Relaxed structures from a DFT study of Ge on N's site at the inversion domain boundary of the type IDB* on (10-10) in InN (P63mc)

They can include metastable forms and reference structures, such as a clean host or a free molecule. Learned potentials proposed many of the starting structures, and made any amorphous part.

A guest at one site (GeIn144N143, charge -1), relaxed in r2SCAN:
288
Lattice="10.6427 0 0 0 11.4441 0 0 0 36.9844" pbc="T T T"
N 3.591 3.575 0.834
N 10.588 3.575 0.834
In 3.584 0.012 0.922
In 10.595 0.012 0.922
N 3.582 9.301 0.925
N 7.09 9.294 0.95
N 10.597 9.301 0.925
In 7.089 0.026 0.956
N 7.089 3.558 0.953
In 0.019 5.744 0.964
In 3.517 5.744 0.964
In 7.089 5.724 0.971
In 1.768 2.782 1.711
N 1.768 0.608 1.901
N 1.768 6.583 1.911
In 1.768 8.733 1.948
N 5.322 0.73 1.979
N 8.857 0.73 1.979
In 5.296 2.906 1.995
In 8.882 2.906 1.995
N 5.308 6.411 1.986
N 8.871 6.411 1.986
In 5.322 8.581 1.98
In 8.857 8.581 1.979
In 5.352 0.012 4.021
In 8.83 0.012 4.021
In 1.769 0.132 4.036
Ge 1.77 3.624 4.018
N 5.38 3.583 4.048
N 8.802 3.584 4.048
In 1.769 6.091 4.037
N 5.351 9.302 4.012
N 8.831 9.302 4.012
N 1.769 9.363 4.032
In 5.292 5.751 4.057
In 8.889 5.751 4.057
N 3.602 0.603 5.115
N 10.58 0.604 5.115
N 7.091 0.715 5.088
In 7.091 2.882 5.091
N 7.091 6.421 5.069
N 3.597 6.588 5.101
N 10.584 6.588 5.101
In 7.091 8.579 5.059
In 3.567 8.734 5.075
In 10.614 8.734 5.075
In 3.739 2.775 5.205
In 10.443 2.775 5.204
In 7.093 0.017 7.136
In 3.552 5.747 7.092
In 7.093 5.741 7.122
In 10.633 5.747 7.092
N 7.093 9.295 7.115
In 3.554 0.011 7.186
In 10.632 0.011 7.186
N 3.609 3.585 7.226
N 7.093 3.575 7.155
N 10.577 3.585 7.226
N 3.546 9.305 7.166
N 10.64 9.305 7.166
N 1.771 0.719 8.136
In 1.771 2.927 8.112
N 1.771 6.386 8.113
N 5.321 6.408 8.128
N 8.864 6.408 8.128
In 1.771 8.589 8.117
In 5.327 8.606 8.12
In 8.859 8.606 8.12
N 5.335 0.695 8.162
N 8.85 0.695 8.162
In 5.355 2.908 8.21
In 8.831 2.908 8.21
In 5.329 0.641 10.312
In 8.863 0.641 10.312
In 1.775 0.679 10.287
N 1.775 2.88 10.295
In 1.775 6.359 10.268
In 5.322 6.376 10.279
In 8.87 6.376 10.279
N 1.775 8.566 10.286
N 5.324 8.584 10.291
N 8.869 8.584 10.291
N 5.336 2.844 10.362
N 8.856 2.844 10.362
In 0.004 3.54 11.286
In 3.545 3.54 11.286
In 7.096 3.545 11.33
N 0 5.704 11.29
N 3.55 5.704 11.29
N 7.096 5.709 11.298
In 7.096 9.248 11.28
In 0.007 9.256 11.265
In 3.543 9.256 11.265
N 0.01 11.421 11.296
N 3.539 11.421 11.296
N 7.096 11.409 11.32
In 0.005 0.686 13.337
In 3.548 0.686 13.337
N 0.006 2.852 13.349
N 3.548 2.852 13.349
In 0.004 6.411 13.33
In 3.549 6.411 13.33
In 7.098 6.41 13.34
N 0.003 8.577 13.332
N 3.55 8.577 13.332
N 7.098 8.573 13.345
In 7.098 0.685 13.352
N 7.098 2.85 13.38
In 1.777 9.266 14.345
In 5.321 9.266 14.347
In 8.875 9.266 14.347
In 1.777 3.546 14.356
In 5.317 3.545 14.363
In 8.879 3.545 14.363
N 1.777 5.716 14.353
N 5.321 5.715 14.356
N 8.875 5.715 14.356
N 1.777 11.435 14.36
N 5.319 11.435 14.362
N 8.876 11.435 14.362
In 1.778 0.688 16.399
In 5.323 0.687 16.402
In 8.875 0.687 16.402
N 1.778 2.857 16.409
N 5.323 2.856 16.414
N 8.876 2.856 16.414
In 1.778 6.41 16.395
In 5.324 6.411 16.397
In 8.874 6.41 16.397
N 1.778 8.579 16.4
N 5.324 8.579 16.402
N 8.874 8.579 16.402
In 0.006 3.55 17.424
In 3.55 3.55 17.424
In 7.099 3.549 17.42
N 0.005 5.719 17.421
N 3.55 5.719 17.421
N 7.099 5.719 17.42
In 0.005 9.271 17.416
In 3.551 9.271 17.416
In 7.099 9.271 17.415
N 0.005 11.44 17.424
N 3.55 11.44 17.424
N 7.099 11.44 17.422
In 0.005 0.689 19.466
In 3.551 0.689 19.466
In 7.099 0.689 19.465
N 0.005 2.858 19.471
N 3.551 2.858 19.471
N 7.099 2.858 19.469
In 0.005 6.412 19.464
In 3.551 6.412 19.464
In 7.099 6.411 19.463
N 0.004 8.581 19.466
N 3.551 8.581 19.466
N 7.099 8.581 19.465
In 1.778 3.551 20.485
In 5.326 3.551 20.484
In 8.873 3.551 20.484
N 1.778 5.72 20.485
N 5.325 5.72 20.484
N 8.873 5.72 20.484
In 1.778 9.273 20.483
In 5.326 9.273 20.482
In 8.873 9.273 20.482
N 1.778 11.441 20.487
N 5.326 11.442 20.486
N 8.873 11.442 20.486
In 1.777 0.687 22.533
In 5.325 0.687 22.532
In 8.872 0.687 22.532
N 1.777 2.857 22.53
N 5.324 2.857 22.53
N 8.872 2.857 22.53
In 1.777 6.41 22.532
In 5.325 6.41 22.531
In 8.872 6.41 22.531
N 1.777 8.58 22.53
N 5.324 8.58 22.529
N 8.872 8.58 22.529
In 0.004 3.553 23.541
In 3.55 3.553 23.541
In 7.098 3.553 23.541
N 0.003 5.72 23.548
N 3.551 5.72 23.548
N 7.098 5.719 23.547
In 0.003 9.276 23.542
In 3.551 9.276 23.542
In 7.098 9.276 23.542
N 0.003 11.441 23.549
N 3.551 11.441 23.549
N 7.098 11.441 23.548
In 0.002 0.682 25.605
In 3.549 0.682 25.605
In 7.097 0.682 25.605
N 0.003 2.846 25.584
N 3.548 2.846 25.584
N 7.097 2.846 25.584
In 0.003 6.406 25.604
In 3.548 6.406 25.604
In 7.097 6.406 25.604
N 0.002 8.569 25.587
N 3.548 8.569 25.587
N 7.097 8.569 25.587
N 1.775 0.005 26.59
N 5.322 0.004 26.587
N 8.871 0.004 26.587
In 1.775 3.523 26.584
In 5.322 3.524 26.579
In 8.872 3.524 26.579
N 1.775 5.729 26.59
N 5.323 5.73 26.586
N 8.871 5.73 26.587
In 1.775 9.242 26.589
In 5.322 9.242 26.586
In 8.871 9.242 26.586
In 5.317 0.021 28.749
In 8.869 0.021 28.749
N 1.772 3.539 28.738
N 5.316 3.539 28.731
N 8.87 3.538 28.731
N 1.772 9.26 28.744
N 5.318 9.259 28.741
N 8.869 9.259 28.741
In 1.772 0.021 28.753
In 1.772 5.745 28.754
In 5.318 5.744 28.75
In 8.868 5.744 28.75
N 3.546 0.699 29.742
N 7.093 0.698 29.734
N 10.641 0.699 29.742
In 3.546 2.863 29.727
In 7.093 2.862 29.712
In 10.64 2.863 29.727
N 3.546 6.421 29.745
N 7.093 6.422 29.739
N 10.64 6.421 29.745
In 3.545 8.584 29.738
In 7.093 8.584 29.732
In 10.641 8.584 29.738
N 7.091 3.558 31.749
N 3.547 3.554 31.772
N 10.635 3.554 31.772
In 3.545 5.721 31.802
In 7.091 5.722 31.795
In 10.637 5.721 31.802
N 3.544 9.274 31.786
N 7.091 9.273 31.779
N 10.639 9.274 31.786
In 3.544 11.44 31.798
In 7.091 11.438 31.787
In 10.638 11.44 31.798
N 1.77 0.694 32.801
N 5.322 0.695 32.795
N 8.86 0.695 32.795
In 1.77 2.865 32.788
In 5.331 2.866 32.783
In 8.851 2.866 32.783
N 1.77 6.419 32.805
N 5.32 6.419 32.806
N 8.862 6.419 32.806
In 1.77 8.589 32.816
In 5.32 8.587 32.811
In 8.862 8.587 32.811
N 1.768 3.56 34.822
N 5.351 3.568 34.808
N 8.829 3.568 34.808
N 5.322 9.279 34.85
N 8.858 9.279 34.85
In 1.768 0.007 34.862
In 5.326 0.003 34.851
In 8.854 0.003 34.851
In 1.768 5.731 34.865
In 5.322 5.733 34.868
In 8.857 5.733 34.868
N 1.768 9.281 34.858
In 3.574 2.877 35.805
In 10.605 2.878 35.805
N 3.552 0.706 35.851
N 7.09 0.701 35.879
N 10.628 0.707 35.851
In 7.09 2.876 35.894
N 3.545 6.421 35.875
N 7.09 6.425 35.896
N 10.634 6.421 35.875
In 3.547 8.586 35.882
In 7.09 8.595 35.895
In 10.633 8.586 35.881

A guest at one site (GeIn144N143, charge -1), relaxed in r2SCAN:
288
Lattice="10.6427 0 0 0 11.4441 0 0 0 36.9844" pbc="T T T"
In 3.744 11.36 0.819
In 10.448 11.36 0.819
In 7.096 0.018 0.932
N 3.602 3.716 0.922
N 10.59 3.716 0.922
In 3.571 5.865 0.945
In 10.62 5.865 0.945
N 3.606 9.185 0.913
N 10.585 9.185 0.913
N 7.096 9.292 0.94
N 7.096 3.553 0.953
In 7.096 5.714 0.959
Ge 1.775 0.747 2.02
N 5.386 0.714 1.982
N 8.806 0.714 1.982
In 5.299 2.88 1.969
In 8.893 2.88 1.969
In 1.774 3.214 1.989
N 5.355 6.43 2.014
N 8.837 6.43 2.014
N 1.774 6.494 1.996
In 5.355 8.584 2.005
In 8.836 8.584 2.005
In 1.775 8.706 1.993
In 5.302 0.035 4.034
In 8.889 0.035 4.034
N 5.314 3.54 4.04
N 8.877 3.54 4.04
In 5.328 5.711 4.048
In 8.864 5.711 4.048
N 5.327 9.302 4.046
N 8.864 9.302 4.046
N 1.774 3.71 4.115
In 1.774 5.86 4.079
N 1.774 9.181 4.128
In 1.774 11.355 4.329
In 7.096 2.847 5.049
N 7.096 0.684 5.073
In 0.025 2.867 5.056
In 3.523 2.867 5.056
N 3.588 6.425 5.103
N 7.096 6.418 5.078
N 10.603 6.425 5.103
In 3.591 8.577 5.096
In 7.096 8.592 5.06
In 10.6 8.577 5.096
N 3.6 0.702 5.198
N 10.592 0.702 5.198
In 7.096 0.003 7.122
N 3.551 3.554 7.133
N 7.096 3.557 7.111
N 10.64 3.554 7.133
In 3.553 5.713 7.139
In 7.096 5.722 7.124
In 10.638 5.713 7.139
N 7.096 9.279 7.121
In 3.58 0.005 7.218
In 10.611 0.005 7.218
N 3.558 9.285 7.152
N 10.633 9.285 7.152
In 1.774 2.88 8.121
In 5.328 2.88 8.119
In 8.863 2.88 8.119
N 1.774 6.397 8.128
N 5.327 6.392 8.138
N 8.864 6.392 8.138
In 1.774 8.602 8.117
In 5.332 8.597 8.128
In 8.859 8.597 8.128
N 1.774 0.671 8.166
N 5.358 0.677 8.178
N 8.833 0.677 8.178
In 1.774 0.671 10.312
In 5.334 0.673 10.317
In 8.856 0.673 10.317
N 1.774 2.876 10.293
N 5.323 2.879 10.293
N 8.867 2.879 10.293
In 1.774 6.384 10.283
In 5.324 6.378 10.29
In 8.867 6.378 10.29
N 1.774 8.591 10.287
N 5.325 8.586 10.295
N 8.865 8.586 10.295
In 0 3.551 11.272
In 3.548 3.551 11.272
In 7.095 3.551 11.278
N 0.002 5.714 11.293
N 3.546 5.714 11.293
N 7.095 5.713 11.301
In -0.001 9.268 11.267
In 3.549 9.268 11.267
In 7.095 9.266 11.279
N 3.552 11.433 11.304
N 7.095 11.429 11.326
N 10.639 11.433 11.304
In -0.001 0.697 13.343
In 3.549 0.697 13.343
N 0 2.863 13.335
N 3.548 2.863 13.335
N 7.095 2.864 13.34
In 0.001 6.421 13.333
In 3.547 6.421 13.333
In 7.095 6.419 13.34
N 0 8.586 13.332
N 3.548 8.586 13.332
N 7.095 8.584 13.341
In 7.095 0.698 13.356
In 1.774 3.554 14.346
In 5.32 3.555 14.348
In 8.87 3.555 14.348
In 1.774 9.276 14.344
In 5.32 9.275 14.348
In 8.871 9.275 14.348
N 1.774 0.002 14.358
N 5.319 0.001 14.365
N 8.872 0.001 14.365
N 1.774 5.724 14.353
N 5.319 5.724 14.355
N 8.871 5.724 14.355
In 1.774 0.696 16.399
In 5.32 0.697 16.403
In 8.87 0.697 16.403
N 1.774 2.865 16.398
N 5.321 2.866 16.401
N 8.869 2.866 16.401
In 1.774 6.418 16.395
In 5.321 6.418 16.397
In 8.87 6.418 16.397
N 1.774 8.587 16.397
N 5.321 8.586 16.4
N 8.87 8.586 16.4
N 0.002 0.003 17.421
N 3.546 0.003 17.421
N 7.095 0.003 17.421
In 0.001 3.557 17.415
In 3.547 3.557 17.415
In 7.095 3.557 17.416
N 0.001 5.726 17.418
N 3.547 5.726 17.418
N 7.095 5.726 17.418
In 0.001 9.278 17.414
In 3.547 9.278 17.414
In 7.095 9.278 17.414
In 0 0.695 19.464
In 3.547 0.695 19.464
In 7.095 0.695 19.464
N 0 2.865 19.463
N 3.548 2.865 19.463
N 7.095 2.865 19.463
In 0 6.417 19.462
In 3.548 6.417 19.462
In 7.095 6.417 19.462
N 0 8.586 19.462
N 3.548 8.586 19.462
N 7.095 8.586 19.462
N 1.774 0.002 20.481
N 5.321 0.003 20.481
N 8.869 0.003 20.481
In 1.774 3.557 20.481
In 5.321 3.556 20.481
In 8.869 3.556 20.481
N 1.774 5.725 20.481
N 5.321 5.725 20.481
N 8.869 5.725 20.481
In 1.774 9.278 20.479
In 5.321 9.278 20.479
In 8.869 9.278 20.479
In 1.774 0.691 22.528
In 5.322 0.691 22.529
In 8.869 0.691 22.529
N 1.774 2.861 22.526
N 5.322 2.861 22.527
N 8.869 2.861 22.527
In 1.774 6.413 22.53
In 5.322 6.413 22.53
In 8.869 6.413 22.53
N 1.774 8.582 22.523
N 5.321 8.582 22.524
N 8.869 8.582 22.524
N 0.001 -0.001 23.54
N 3.547 -0.001 23.54
N 7.095 0 23.542
In 0 3.556 23.541
In 3.547 3.556 23.541
In 7.095 3.556 23.542
N 0 5.722 23.544
N 3.547 5.722 23.544
N 7.095 5.721 23.545
In 0.001 9.277 23.538
In 3.547 9.277 23.538
In 7.095 9.278 23.538
In 0.002 0.684 25.597
In 3.546 0.684 25.597
In 7.095 0.684 25.6
N 0.002 2.848 25.584
N 3.547 2.848 25.584
N 7.095 2.848 25.585
In 0.001 6.404 25.603
In 3.547 6.404 25.603
In 7.095 6.404 25.604
N 0.002 8.567 25.579
N 3.546 8.567 25.579
N 7.095 8.567 25.58
N 1.774 0.004 26.579
N 5.319 0.003 26.572
N 8.872 0.003 26.572
In 1.774 3.522 26.589
In 5.32 3.521 26.587
In 8.871 3.521 26.587
N 1.774 5.728 26.588
N 5.321 5.727 26.585
N 8.87 5.727 26.585
In 1.774 9.242 26.582
In 5.32 9.242 26.578
In 8.871 9.242 26.578
In 1.774 0.025 28.742
In 5.314 0.026 28.734
In 8.877 0.026 28.734
N 1.774 3.541 28.742
N 5.318 3.54 28.74
N 8.873 3.54 28.74
N 1.774 9.262 28.736
N 5.318 9.262 28.731
N 8.873 9.262 28.731
In 1.774 5.746 28.754
In 5.319 5.745 28.75
In 8.872 5.745 28.75
N 0.003 0.702 29.731
N 3.546 0.702 29.731
N 7.096 0.706 29.697
In 0.002 2.865 29.741
In 3.546 2.865 29.741
In 7.096 2.867 29.729
N 0.001 6.423 29.744
N 3.548 6.423 29.744
N 7.096 6.421 29.734
In 0.001 8.587 29.731
In 3.548 8.587 29.731
In 7.096 8.583 29.716
In 7.096 11.439 31.74
In 0.006 0 31.788
In 3.543 0 31.788
N 0.005 3.555 31.787
N 3.544 3.555 31.787
N 7.096 3.557 31.775
In 0.002 5.721 31.801
In 3.546 5.721 31.801
In 7.096 5.719 31.79
N 0 9.276 31.778
N 3.549 9.276 31.778
N 7.096 9.273 31.759
N 5.337 0.704 32.741
N 8.855 0.704 32.741
N 1.774 0.694 32.798
In 1.774 2.862 32.825
In 5.323 2.871 32.809
In 8.868 2.871 32.809
N 1.774 6.42 32.808
N 5.326 6.414 32.802
N 8.866 6.414 32.802
In 1.774 8.594 32.808
In 5.328 8.582 32.793
In 8.863 8.582 32.793
In 5.358 0.009 34.783
In 8.834 0.009 34.783
N 1.775 9.305 34.843
N 5.339 9.283 34.829
N 8.853 9.283 34.829
In 1.775 0.033 34.875
N 1.775 3.542 34.871
N 5.325 3.557 34.85
N 8.867 3.557 34.85
In 1.775 5.711 34.862
In 5.329 5.721 34.86
In 8.863 5.721 34.86
N 3.611 0.71 35.783
N 10.58 0.71 35.783
N -0.001 6.432 35.842
N 3.55 6.432 35.842
In 3.555 8.587 35.836
In 10.637 8.587 35.836
N 7.096 0.699 35.854
In 3.556 2.88 35.919
In 7.096 2.872 35.89
In 10.636 2.88 35.919
N 7.096 6.419 35.89
In 7.096 8.589 35.885

A guest at one site (GeIn144N143, charge -1), relaxed in r2SCAN:
288
Lattice="10.6427 0 0 0 11.4441 0 0 0 36.9844" pbc="T T T"
In 3.585 0.005 0.948
In 7.065 0.004 0.947
Ge 0.003 3.613 0.939
N 3.584 9.294 0.941
N 7.065 9.294 0.941
In 0.004 0.125 0.962
N 3.616 3.577 0.973
N 7.035 3.577 0.973
In 3.528 5.744 0.985
In 7.122 5.744 0.985
In 0.004 6.081 0.965
N 0.003 9.357 0.96
N 1.836 0.602 2.042
N 8.814 0.602 2.042
N 5.325 0.71 2.015
In 5.325 2.88 2.023
N 5.325 6.415 2.002
N 1.831 6.579 2.032
N 8.819 6.579 2.032
In 5.325 8.576 1.994
In 1.801 8.728 2.009
In 8.849 8.728 2.009
In 1.974 2.777 2.135
In 8.677 2.777 2.135
In 1.785 5.741 4.02
In 8.865 5.741 4.02
N 5.325 9.28 4.049
In 1.784 0.005 4.105
In 5.325 0.007 4.055
In 8.866 0.005 4.105
N 5.325 3.56 4.086
In 5.325 5.734 4.05
N 1.778 9.294 4.097
N 8.871 9.294 4.097
N 1.841 3.571 4.157
N 8.809 3.571 4.157
N 0.003 0.72 5.095
N 3.568 0.698 5.111
N 7.081 0.698 5.111
In 0.004 2.89 5.057
N 0.003 6.401 5.066
N 3.554 6.416 5.087
N 7.096 6.416 5.087
In 0.003 8.566 5.07
In 3.557 8.577 5.072
In 7.092 8.577 5.072
In 3.587 2.865 5.152
In 7.062 2.864 5.152
In 0.003 0.009 7.137
N 0.003 3.56 7.136
In 0.003 5.721 7.117
In 3.551 5.731 7.133
In 7.098 5.731 7.133
N 0.003 9.287 7.126
N 3.555 9.28 7.132
N 7.095 9.28 7.132
N 3.565 3.571 7.195
N 7.084 3.571 7.194
In 3.558 11.442 7.153
In 7.091 11.442 7.153
N 1.778 0.676 8.137
N 8.871 0.676 8.137
In 1.771 2.885 8.131
In 8.879 2.885 8.131
N 1.772 6.401 8.124
N 5.325 6.403 8.135
N 8.877 6.401 8.124
In 1.775 8.606 8.115
In 5.325 8.603 8.126
In 8.874 8.606 8.115
N 5.325 0.676 8.158
In 5.325 2.886 8.181
In 5.324 0.642 10.308
In 1.776 0.652 10.289
In 8.873 0.652 10.289
N 5.325 2.846 10.336
N 1.775 2.857 10.298
N 8.874 2.857 10.298
In 1.775 6.374 10.276
In 5.324 6.375 10.286
In 8.874 6.374 10.276
N 1.776 8.581 10.283
N 5.325 8.582 10.293
N 8.873 8.581 10.283
In 0.003 3.537 11.276
In 3.544 3.538 11.283
In 7.105 3.538 11.283
N 0.003 5.702 11.286
N 3.548 5.702 11.288
N 7.101 5.702 11.288
In 0.003 9.257 11.266
In 3.548 9.254 11.271
In 7.102 9.254 11.271
N 0.003 11.421 11.292
N 3.544 11.417 11.299
N 7.105 11.417 11.299
In 0.003 0.685 13.333
In 3.549 0.685 13.337
In 7.101 0.685 13.337
N 0.003 2.851 13.336
N 3.548 2.851 13.342
N 7.102 2.851 13.342
In 0.003 6.408 13.328
In 3.55 6.407 13.33
In 7.1 6.407 13.33
N 0.003 8.574 13.328
N 3.55 8.572 13.332
N 7.099 8.572 13.332
In 1.775 3.543 14.349
In 5.325 3.542 14.346
In 8.874 3.543 14.349
N 1.776 5.713 14.348
N 5.325 5.712 14.347
N 8.873 5.713 14.348
In 1.776 9.264 14.343
In 5.325 9.264 14.342
In 8.873 9.264 14.343
N 1.775 11.433 14.353
N 5.325 11.434 14.351
N 8.874 11.433 14.353
In 1.776 0.685 16.395
In 5.325 0.685 16.394
In 8.873 0.685 16.395
N 1.776 2.854 16.399
N 5.325 2.854 16.397
N 8.873 2.854 16.399
In 1.777 6.408 16.391
In 5.325 6.407 16.39
In 8.873 6.408 16.391
N 1.777 8.576 16.394
N 5.325 8.576 16.394
N 8.873 8.576 16.394
In 0.003 3.547 17.413
In 3.551 3.546 17.412
In 7.098 3.546 17.412
N 0.003 5.716 17.413
N 3.551 5.716 17.412
N 7.098 5.716 17.412
In 0.003 9.268 17.411
In 3.551 9.268 17.41
In 7.098 9.268 17.41
N 0.003 11.437 17.415
N 3.551 11.437 17.414
N 7.099 11.437 17.414
In 0.003 0.685 19.459
In 3.551 0.685 19.459
In 7.099 0.685 19.459
N 0.003 2.854 19.458
N 3.551 2.855 19.458
N 7.099 2.855 19.458
In 0.003 6.408 19.457
In 3.551 6.408 19.457
In 7.098 6.408 19.457
N 0.003 8.577 19.458
N 3.551 8.577 19.458
N 7.099 8.577 19.458
In 1.777 3.548 20.475
In 5.325 3.548 20.475
In 8.873 3.548 20.475
N 1.777 5.717 20.476
N 5.325 5.717 20.476
N 8.872 5.717 20.476
In 1.777 9.269 20.477
In 5.325 9.269 20.476
In 8.872 9.269 20.477
N 1.777 11.438 20.477
N 5.325 11.438 20.477
N 8.872 11.438 20.477
In 1.776 0.683 22.526
In 5.325 0.683 22.526
In 8.873 0.683 22.526
N 1.775 2.853 22.518
N 5.325 2.853 22.518
N 8.874 2.853 22.518
In 1.776 6.406 22.525
In 5.325 6.406 22.525
In 8.873 6.406 22.525
N 1.776 8.576 22.521
N 5.325 8.576 22.521
N 8.873 8.576 22.521
In 0.003 3.549 23.535
In 3.549 3.549 23.53
In 7.1 3.549 23.53
N 0.003 5.715 23.541
N 3.55 5.715 23.538
N 7.099 5.715 23.538
In 0.003 9.271 23.539
In 3.55 9.272 23.536
In 7.099 9.272 23.536
N 0.003 11.437 23.542
N 3.55 11.437 23.539
N 7.099 11.437 23.539
In 0.003 0.677 25.602
In 3.55 0.677 25.599
In 7.1 0.677 25.599
N 0.003 2.841 25.576
N 3.548 2.84 25.569
N 7.101 2.841 25.569
In 0.003 6.401 25.601
In 3.549 6.402 25.597
In 7.101 6.402 25.597
N 0.003 8.564 25.581
N 3.548 8.565 25.578
N 7.101 8.565 25.578
N 1.777 -0.001 26.583
N 8.872 -0.001 26.583
In 1.778 3.52 26.574
In 5.325 3.523 26.559
In 8.871 3.52 26.574
N 1.778 5.725 26.583
N 5.325 5.729 26.575
N 8.872 5.725 26.583
In 1.777 9.237 26.585
In 5.325 9.233 26.578
In 8.873 9.237 26.585
N 5.325 11.44 26.575
In 1.777 0.015 28.749
In 5.325 0.011 28.738
In 8.872 0.015 28.749
N 1.781 3.531 28.724
N 5.325 3.533 28.702
N 8.869 3.531 28.724
In 5.325 5.737 28.742
N 1.777 9.253 28.739
N 5.325 9.251 28.731
N 8.872 9.253 28.739
In 1.779 5.738 28.751
In 8.871 5.738 28.751
N 0.003 0.692 29.736
N 3.555 0.692 29.73
N 7.094 0.692 29.73
In 0.003 2.856 29.709
In 3.563 2.857 29.704
In 7.086 2.857 29.704
N 0.003 6.416 29.738
N 3.554 6.415 29.739
N 7.095 6.415 29.739
In 0.003 8.58 29.737
In 3.553 8.578 29.732
In 7.096 8.578 29.732
N 0.003 3.55 31.749
N 3.586 3.557 31.735
N 7.063 3.557 31.735
In 0.003 5.718 31.799
In 3.557 5.72 31.802
In 7.092 5.72 31.802
N 0.003 9.271 31.786
N 3.556 9.268 31.778
N 7.093 9.268 31.778
In 0.003 11.437 31.797
In 3.561 11.433 31.786
In 7.089 11.433 31.786
In 1.81 2.869 32.729
In 8.84 2.869 32.729
N 1.787 0.698 32.779
N 5.325 0.692 32.808
N 8.862 0.698 32.779
In 5.325 2.868 32.82
N 1.78 6.412 32.803
N 5.325 6.416 32.824
N 8.869 6.412 32.803
In 1.782 8.577 32.808
In 5.325 8.586 32.822
In 8.868 8.577 32.808
N 1.828 3.567 34.743
N 8.822 3.567 34.744
In 1.82 0.003 34.835
In 8.83 0.003 34.835
N 1.817 9.292 34.838
N 8.832 9.292 34.838
In 5.325 0.018 34.87
N 5.325 3.55 34.864
In 1.753 5.736 34.878
In 5.325 5.715 34.884
In 8.897 5.736 34.878
N 5.325 9.285 34.862
In 0.004 2.774 35.617
N 0.003 0.6 35.812
N 0.003 6.576 35.824
N 3.557 0.723 35.892
N 7.093 0.723 35.892
In 3.532 2.899 35.907
In 7.118 2.899 35.907
N 3.544 6.404 35.9
N 7.106 6.404 35.9
In 3.557 8.575 35.893
In 7.093 8.575 35.893
In 0.003 8.726 35.862
